Relaxed structures from a DFT study of interstitial H at the Ga core of the 30° Shockley partial in GaAs (F-43m)

They can include metastable forms and reference structures, such as a clean host or a free molecule. Learned potentials proposed many of the starting structures, and made any amorphous part.

The defect in the dipole's cell (As288Ga288H, charge +1), relaxed in r2SCAN:
577
Lattice="21.4436 -19.6645 0.9696 20.3312 19.6645 -0.8532 0 0 16.0337" pbc="T T T"
As 12.494 9.404 -0.356
Ga 28.721 10.225 -0.29
As 17.194 6.133 -0.181
Ga 26.451 6.941 -0.203
As 19.488 9.394 -0.163
As 26.424 9.39 -0.21
Ga 14.829 10.213 -0.232
Ga 21.803 10.208 -0.158
As 14.855 12.676 -0.207
Ga 24.115 13.477 -0.152
As 21.908 2.851 -0.067
Ga 17.259 3.682 -0.115
Ga 24.208 3.673 -0.089
As 24.148 6.123 -0.149
Ga 19.514 6.942 -0.149
As 21.805 12.662 -0.124
Ga 17.188 13.487 -0.133
As 24.138 15.931 -0.078
As 17.252 15.943 -0.05
Ga 19.585 16.778 -0.022
As 12.97 -0.457 0.143
Ga 15.215 0.413 0.056
Ga 22.022 0.4 0.052
Ga 12.988 -2.918 0.288
Ga 26.842 -2.881 0.261
As 29.291 -6.947 0.413
As 31.651 -3.611 0.441
Ga 10.73 -6.305 0.467
Ga 31.623 -6.096 0.512
As 10.758 -3.897 0.475
As 8.392 -7.008 0.593
Ga 6.101 -2.901 0.718
Ga 34.013 -2.808 0.861
As 6.142 -0.428 0.858
Ga 3.905 0.442 0.964
As 41.228 -0.424 1.095
Ga 38.941 0.414 1.156
As 4.221 2.884 1.202
As 34.158 -0.364 1.269
Ga 6.583 3.684 1.268
As 6.637 6.142 1.371
Ga 34.493 3.756 1.5
As 34.527 6.194 1.53
Ga 8.982 6.924 1.561
Ga 11.329 10.243 1.625
As 11.428 2.808 1.685
As 32.196 2.991 1.676
As 13.689 6.129 1.725
Ga 29.906 6.994 1.665
As 29.892 9.433 1.687
As 9.584 -0.623 1.764
Ga 13.743 3.673 1.801
As 27.617 6.138 1.791
Ga 16.017 6.945 1.808
As 16 9.401 1.785
As 22.959 9.39 1.842
Ga 18.326 10.212 1.838
Ga 25.268 10.204 1.803
As 25.262 12.654 1.833
As 18.43 2.856 1.914
As 25.372 2.856 1.92
Ga 20.74 3.672 1.926
Ga 27.665 3.686 1.864
As 20.677 6.123 1.864
Ga 22.988 6.938 1.855
As 18.34 12.669 1.873
Ga 20.66 13.487 1.891
As 30.036 -0.415 1.986
As 20.711 15.942 1.973
Ga 23.028 16.774 1.955
As 16.277 -0.416 2.116
As 23.191 -0.425 2.067
Ga 11.767 0.395 2.077
Ga 18.574 0.408 2.074
Ga 25.477 0.405 2.052
As 18.733 -16.787 2.202
Ga 21.046 -15.956 2.171
As 21.108 -13.502 2.249
As 21.037 -3.689 2.197
Ga 16.409 -2.868 2.219
Ga 23.346 -2.876 2.204
Ga 16.501 -12.665 2.307
Ga 23.428 -12.686 2.261
As 16.502 -10.218 2.332
As 23.449 -10.23 2.291
Ga 18.812 -9.405 2.29
Ga 25.773 -9.421 2.337
As 18.787 -6.954 2.275
As 25.763 -6.964 2.313
Ga 21.098 -6.141 2.262
As 14.117 -3.705 2.307
As 28.042 -3.689 2.302
Ga 30.357 -2.833 2.348
Ga 14.156 -6.158 2.351
Ga 28.088 -6.147 2.389
Ga 9.557 -3.011 2.407
Ga 32.169 0.654 2.379
As 30.449 -10.264 2.49
Ga 11.876 -9.44 2.462
As 11.862 -6.999 2.493
As 32.795 -6.945 2.548
Ga 7.233 -6.2 2.612
As 7.251 -3.757 2.667
Ga 7.496 0.413 2.745
Ga 35.137 -6.155 2.757
As 35.194 -3.695 2.842
Ga 37.551 -2.889 2.934
As 2.837 -0.426 2.973
Ga 0.555 0.421 3.03
As 37.792 -0.435 3.139
Ga 35.512 0.371 3.231
As 7.797 2.826 3.26
As 35.621 2.859 3.449
Ga 10.171 3.584 3.611
As 10.164 6.069 3.598
Ga 33.379 6.995 3.554
Ga 31.078 3.853 3.683
As 31.05 6.265 3.672
Ga 12.493 6.926 3.704
As 12.495 9.401 3.655
Ga 28.735 10.226 3.711
As 14.927 2.853 3.849
As 28.838 2.863 3.846
As 17.189 6.125 3.829
Ga 26.458 6.953 3.8
As 19.489 9.394 3.845
As 26.43 9.402 3.796
Ga 14.827 10.216 3.778
As 14.849 12.679 3.804
As 21.911 2.854 3.941
Ga 17.252 3.671 3.899
Ga 24.21 3.676 3.917
As 24.155 6.127 3.857
Ga 19.51 6.939 3.861
Ga 21.806 10.21 3.851
As 21.816 12.667 3.883
Ga 17.181 13.486 3.88
Ga 24.13 13.487 3.855
As 24.182 15.946 3.928
Ga 28.905 0.385 4.005
As 17.238 15.942 3.969
Ga 19.567 16.775 3.991
As 19.757 -0.419 4.074
As 26.622 -0.423 4.076
Ga 15.058 0.41 4.091
Ga 22.045 0.404 4.061
As 22.187 -16.783 4.168
Ga 17.583 -15.959 4.223
Ga 24.516 -15.953 4.183
As 17.576 -3.691 4.221
As 24.525 -3.695 4.23
Ga 19.875 -2.87 4.192
As 12.734 -0.436 4.2
As 17.642 -13.502 4.293
As 24.585 -13.499 4.269
Ga 19.953 -12.682 4.261
Ga 26.917 -12.688 4.334
As 19.966 -10.226 4.291
Ga 15.35 -9.409 4.348
Ga 22.282 -9.412 4.291
As 15.328 -6.963 4.34
As 22.264 -6.958 4.275
Ga 17.631 -6.142 4.281
Ga 24.583 -6.149 4.302
Ga 12.941 -2.885 4.3
Ga 26.838 -2.869 4.268
As 13.05 -10.237 4.433
As 26.95 -10.227 4.355
As 29.297 -6.939 4.417
As 31.658 -3.587 4.413
Ga 29.284 -9.414 4.466
Ga 10.671 -6.141 4.484
Ga 31.626 -6.074 4.509
As 10.638 -3.662 4.499
As 8.384 -6.992 4.599
Ga 6.17 -2.903 4.72
Ga 34.042 -2.846 4.848
As 6.418 -0.439 4.816
Ga 4.094 0.416 4.936
Ga 32.257 0.65 4.863
As 41.161 -0.425 5.122
Ga 38.878 0.417 5.189
As 4.251 2.872 5.201
As 34.383 -0.43 5.258
Ga 6.599 3.675 5.261
As 6.648 6.136 5.367
Ga 34.515 3.761 5.47
As 34.538 6.199 5.534
As 32.232 2.98 5.623
Ga 8.987 6.926 5.562
Ga 11.328 10.251 5.63
As 11.386 2.784 5.716
As 13.677 6.112 5.738
Ga 29.897 7.018 5.696
As 29.888 9.451 5.707
Ga 13.723 3.649 5.819
Ga 27.66 3.692 5.827
As 27.614 6.145 5.797
Ga 16.009 6.935 5.816
As 15.997 9.393 5.792
Ga 18.324 10.207 5.846
Ga 25.267 10.2 5.812
As 25.257 12.648 5.847
As 18.437 2.858 5.922
As 25.37 2.858 5.925
Ga 20.745 3.673 5.934
As 20.679 6.124 5.872
Ga 22.99 6.937 5.861
As 22.959 9.388 5.851
As 18.343 12.663 5.877
Ga 20.663 13.486 5.895
Ga 23.035 16.78 5.949
As 30.248 -0.351 5.961
As 20.719 15.942 5.972
As 16.302 -0.421 6.066
As 23.19 -0.423 6.087
Ga 18.591 0.409 6.052
Ga 25.476 0.406 6.062
As 18.722 -16.785 6.211
Ga 21.038 -15.953 6.182
As 21.038 -3.687 6.211
Ga 16.411 -2.872 6.214
Ga 23.347 -2.873 6.214
As 21.104 -13.499 6.258
Ga 16.509 -12.661 6.311
Ga 23.424 -12.677 6.271
As 16.506 -10.214 6.344
As 23.451 -10.221 6.299
Ga 18.814 -9.402 6.301
Ga 25.777 -9.41 6.347
As 18.788 -6.951 6.289
As 25.775 -6.95 6.32
Ga 14.162 -6.16 6.345
Ga 21.099 -6.14 6.273
As 14.12 -3.708 6.286
As 28.073 -3.663 6.298
Ga 30.396 -2.787 6.328
Ga 11.627 0.384 6.273
Ga 11.877 -9.439 6.436
As 11.866 -7 6.434
Ga 28.102 -6.126 6.392
As 30.451 -10.262 6.495
As 32.79 -6.936 6.552
Ga 7.228 -6.213 6.63
Ga 9.524 -3.009 6.624
As 7.226 -3.774 6.713
Ga 35.132 -6.154 6.774
As 35.182 -3.694 6.867
As 2.875 -0.418 6.911
Ga 7.352 0.434 6.947
Ga 37.534 -2.881 6.952
Ga 0.588 0.422 6.986
As 37.727 -0.421 7.189
As 9.517 -0.616 7.255
Ga 35.444 0.449 7.294
As 7.759 2.852 7.289
As 35.611 2.905 7.46
Ga 10.149 3.602 7.633
Ga 31.074 3.76 7.636
As 10.155 6.081 7.609
Ga 33.376 7.004 7.555
As 31.068 6.203 7.662
Ga 12.488 6.931 7.712
As 12.494 9.406 7.66
Ga 28.721 10.23 7.725
As 28.813 2.895 7.836
As 17.195 6.133 7.837
Ga 26.452 6.944 7.807
As 26.425 9.393 7.805
Ga 14.829 10.212 7.785
As 14.856 12.674 7.809
Ga 28.989 0.453 7.907
As 14.948 2.852 7.856
Ga 17.259 3.683 7.903
Ga 24.213 3.674 7.923
As 24.149 6.125 7.867
Ga 19.514 6.943 7.869
As 19.488 9.395 7.855
Ga 21.804 10.208 7.86
As 21.805 12.662 7.894
Ga 17.189 13.485 7.883
Ga 24.115 13.478 7.865
As 24.138 15.931 7.94
As 26.7 -0.41 8.047
As 21.912 2.852 7.952
As 17.254 15.941 7.966
Ga 19.586 16.777 7.994
As 19.729 -0.415 8.091
Ga 15.213 0.414 8.074
Ga 22.03 0.401 8.075
As 22.196 -16.783 8.167
Ga 17.59 -15.952 8.235
Ga 24.525 -15.955 8.181
As 17.563 -3.684 8.232
As 24.541 -3.685 8.234
Ga 19.867 -2.866 8.201
As 12.969 -0.457 8.161
As 17.644 -13.496 8.302
As 24.589 -13.5 8.268
Ga 19.955 -12.678 8.271
Ga 26.923 -12.697 8.336
As 19.972 -10.223 8.3
Ga 22.288 -9.408 8.301
As 22.273 -6.953 8.283
Ga 17.621 -6.137 8.291
Ga 24.593 -6.141 8.307
Ga 12.988 -2.917 8.305
Ga 26.858 -2.859 8.259
As 13.031 -10.214 8.441
As 26.952 -10.232 8.361
Ga 15.341 -9.406 8.356
As 15.314 -6.956 8.351
As 29.294 -6.94 8.424
As 31.642 -3.59 8.42
Ga 29.284 -9.416 8.472
Ga 10.73 -6.303 8.484
Ga 31.622 -6.076 8.517
As 10.758 -3.895 8.492
As 8.392 -7.004 8.61
Ga 6.101 -2.902 8.735
Ga 34.003 -2.829 8.861
As 6.141 -0.428 8.876
Ga 3.904 0.442 8.982
As 41.234 -0.424 9.11
Ga 38.95 0.416 9.164
As 4.221 2.884 9.22
As 34.216 -0.381 9.257
Ga 6.583 3.685 9.285
As 6.637 6.142 9.387
Ga 34.508 3.76 9.497
As 34.534 6.199 9.54
As 32.192 3.042 9.649
Ga 8.982 6.926 9.577
Ga 11.328 10.248 9.639
As 11.428 2.808 9.702
As 13.689 6.13 9.741
Ga 29.905 7.01 9.676
As 29.891 9.445 9.705
As 9.583 -0.623 9.781
Ga 13.743 3.674 9.818
As 27.62 6.147 9.804
Ga 16.016 6.945 9.825
As 16 9.402 9.803
Ga 25.269 10.204 9.82
As 18.432 2.858 9.931
As 25.382 2.858 9.933
Ga 20.742 3.673 9.942
Ga 27.669 3.697 9.852
As 20.678 6.125 9.881
Ga 22.989 6.939 9.871
As 22.96 9.391 9.86
Ga 18.325 10.213 9.856
As 18.34 12.669 9.891
As 25.263 12.654 9.851
Ga 20.66 13.487 9.909
As 30.062 -0.415 9.961
Ga 25.533 0.407 10.046
As 20.711 15.943 9.992
Ga 23.027 16.774 9.973
As 16.278 -0.415 10.134
As 23.232 -0.418 10.08
Ga 11.766 0.395 10.094
Ga 18.575 0.41 10.091
As 18.735 -16.786 10.215
Ga 21.049 -15.955 10.188
As 21.047 -3.683 10.213
Ga 16.41 -2.867 10.236
Ga 23.358 -2.869 10.217
Ga 32.193 0.673 10.166
As 21.11 -13.5 10.265
Ga 16.507 -12.661 10.32
Ga 23.43 -12.684 10.278
As 16.506 -10.214 10.347
As 23.451 -10.227 10.307
Ga 18.816 -9.402 10.306
As 18.792 -6.95 10.292
As 25.769 -6.957 10.328
Ga 21.104 -6.136 10.277
As 14.118 -3.703 10.324
As 28.053 -3.681 10.308
Ga 25.776 -9.416 10.353
Ga 14.158 -6.155 10.367
Ga 28.094 -6.142 10.401
Ga 9.557 -3.011 10.424
Ga 30.373 -2.84 10.35
As 30.449 -10.261 10.505
Ga 11.878 -9.435 10.477
As 11.863 -6.994 10.51
As 32.793 -6.938 10.557
Ga 7.234 -6.2 10.63
As 7.251 -3.757 10.685
Ga 35.136 -6.158 10.772
As 35.192 -3.696 10.849
Ga 7.495 0.413 10.763
Ga 37.552 -2.895 10.95
As 2.835 -0.425 10.991
Ga 0.553 0.422 11.05
As 37.815 -0.441 11.154
Ga 35.546 0.366 11.232
As 7.797 2.826 11.277
As 35.62 2.859 11.459
Ga 10.17 3.584 11.628
As 10.164 6.07 11.614
Ga 33.388 7.002 11.564
Ga 31.091 3.88 11.68
As 31.056 6.285 11.683
Ga 12.492 6.928 11.72
As 12.494 9.403 11.67
Ga 28.735 10.226 11.732
As 17.189 6.126 11.846
Ga 26.459 6.952 11.816
As 26.431 9.401 11.814
Ga 14.826 10.218 11.795
As 14.846 12.682 11.823
Ga 28.945 0.469 11.938
As 14.927 2.854 11.865
As 28.845 2.916 11.859
Ga 17.252 3.672 11.915
Ga 24.214 3.676 11.928
As 24.156 6.128 11.873
Ga 19.51 6.94 11.878
As 19.489 9.394 11.862
Ga 21.806 10.211 11.868
As 21.816 12.667 11.9
Ga 17.18 13.487 11.898
Ga 24.13 13.487 11.873
As 24.182 15.946 11.945
As 21.915 2.854 11.955
As 17.235 15.943 11.989
Ga 19.565 16.775 12.009
As 19.766 -0.417 12.085
As 26.676 -0.412 12.098
Ga 15.057 0.41 12.107
Ga 22.057 0.405 12.065
As 22.186 -16.782 12.186
Ga 17.589 -15.958 12.237
Ga 24.516 -15.953 12.2
As 17.579 -3.689 12.237
As 24.537 -3.687 12.246
Ga 19.879 -2.868 12.206
As 12.733 -0.436 12.216
As 17.643 -13.501 12.308
As 24.585 -13.499 12.285
Ga 19.955 -12.681 12.277
As 19.968 -10.224 12.307
Ga 22.285 -9.41 12.308
As 22.269 -6.954 12.291
Ga 17.633 -6.14 12.297
Ga 24.59 -6.145 12.317
Ga 12.941 -2.884 12.317
Ga 26.856 -2.867 12.278
Ga 26.918 -12.689 12.351
As 13.054 -10.231 12.448
As 26.95 -10.227 12.371
Ga 15.354 -9.406 12.364
As 15.33 -6.96 12.356
As 29.296 -6.939 12.433
As 31.654 -3.59 12.434
Ga 29.284 -9.415 12.482
Ga 10.672 -6.141 12.502
Ga 31.628 -6.084 12.526
As 10.638 -3.662 12.516
As 8.384 -6.992 12.619
Ga 32.534 0.832 12.588
Ga 6.17 -2.903 12.738
As 6.418 -0.439 12.833
Ga 34.037 -2.87 12.859
Ga 4.092 0.416 12.953
As 41.156 -0.425 13.143
Ga 38.873 0.42 13.218
As 4.25 2.872 13.218
As 34.429 -0.454 13.285
Ga 6.598 3.675 13.278
As 6.647 6.136 13.384
Ga 34.527 3.77 13.49
As 34.539 6.205 13.55
As 32.224 3.006 13.64
Ga 8.987 6.925 13.578
Ga 11.328 10.248 13.647
As 11.386 2.784 13.733
Ga 29.901 7.007 13.72
As 29.89 9.442 13.727
Ga 13.723 3.649 13.835
As 13.677 6.112 13.754
As 27.614 6.144 13.817
Ga 16.008 6.935 13.833
As 15.997 9.394 13.809
Ga 25.267 10.199 13.83
As 18.437 2.857 13.936
As 25.366 2.859 13.942
Ga 20.746 3.673 13.948
Ga 27.653 3.693 13.86
As 20.68 6.124 13.888
Ga 22.99 6.937 13.877
As 22.959 9.388 13.867
Ga 18.324 10.207 13.863
As 25.257 12.647 13.865
As 18.343 12.664 13.895
Ga 20.663 13.486 13.912
As 20.718 15.942 13.989
Ga 23.035 16.78 13.966
As 30.011 -0.461 14.06
As 16.302 -0.421 14.08
As 23.191 -0.424 14.095
Ga 18.592 0.408 14.062
Ga 25.475 0.409 14.068
As 18.718 -16.783 14.231
Ga 21.037 -15.954 14.2
As 21.039 -3.688 14.226
Ga 16.411 -2.873 14.229
Ga 23.348 -2.875 14.229
As 21.103 -13.5 14.275
Ga 16.512 -12.661 14.329
Ga 23.423 -12.679 14.288
As 23.449 -10.224 14.316
Ga 18.815 -9.403 14.318
As 18.788 -6.951 14.305
As 25.768 -6.958 14.339
Ga 21.099 -6.14 14.29
As 14.12 -3.709 14.302
As 28.057 -3.683 14.325
H 31.395 0.159 14.304
Ga 11.627 0.383 14.29
As 16.506 -10.213 14.361
Ga 25.775 -9.416 14.364
Ga 14.162 -6.161 14.362
Ga 28.095 -6.147 14.412
Ga 30.404 -2.902 14.399
As 30.45 -10.263 14.512
Ga 11.877 -9.442 14.453
As 11.866 -7.003 14.451
As 32.789 -6.938 14.572
Ga 7.228 -6.213 14.649
Ga 9.524 -3.009 14.641
As 7.226 -3.774 14.731
Ga 35.13 -6.152 14.793
As 35.175 -3.688 14.891
As 2.873 -0.418 14.929
Ga 37.53 -2.877 14.972
Ga 0.585 0.422 15.006
Ga 7.352 0.434 14.963
As 37.709 -0.416 15.215
As 9.518 -0.616 15.272
As 7.76 2.852 15.305
Ga 35.424 0.462 15.361
As 35.602 2.914 15.489
As 10.155 6.08 15.625
Ga 33.372 6.993 15.578
Ga 10.149 3.602 15.65
Ga 31.068 3.716 15.714
As 31.068 6.169 15.683
Ga 12.489 6.93 15.729
As 14.948 2.852 15.872
As 28.795 2.876 15.867
As 19.723 -0.417 16.103
As 26.615 -0.434 16.089
Ga 28.868 0.436 16.052
As 22.194 -16.784 16.185
Ga 24.524 -15.956 16.198
As 17.56 -3.686 16.247
Ga 19.864 -2.868 16.216
Ga 17.587 -15.952 16.257
As 17.641 -13.497 16.322
As 24.588 -13.502 16.285
Ga 19.953 -12.681 16.289
As 19.968 -10.226 16.317
Ga 22.284 -9.413 16.318
As 22.267 -6.959 16.3
Ga 24.585 -6.151 16.327
Ga 17.619 -6.14 16.308
As 24.527 -3.697 16.253
Ga 26.922 -12.7 16.353
As 26.95 -10.236 16.379
Ga 15.338 -9.411 16.374
As 15.312 -6.96 16.368
As 13.027 -10.223 16.458
Ga 29.282 -9.422 16.491
